Relaxed structures from a DFT study of gaseous CrBr2; name: chromium dibromide

They can include metastable forms and fragments. An ion may have rearranged or come apart. Learned potentials proposed many of the starting structures.

The neutral form of CrBr2 (2 Br and 1 Cr atoms, quintet), relaxed in ωB97X-D3(BJ):
3
pbc="F F F"
Cr 0 -0.368 0.262
Br 2.154 0.49 0.302
Br -2.154 -0.123 -0.564

The cation of CrBr2 (2 Br and 1 Cr atoms, charge +1, quartet), relaxed in ωB97X-D3(BJ):
3
pbc="F F F"
Cr 0.033 -0.647 0.3
Br 1.846 0.598 0.236
Br -1.879 0.048 -0.537

The anion of CrBr2 (2 Br and 1 Cr atoms, charge -1, sextet), relaxed in ωB97X-D3(BJ):
3
pbc="F F F"
Cr 0.005 -0.002 -0.001
Br 0.414 1.922 -1.483
Br -0.419 -1.92 1.484
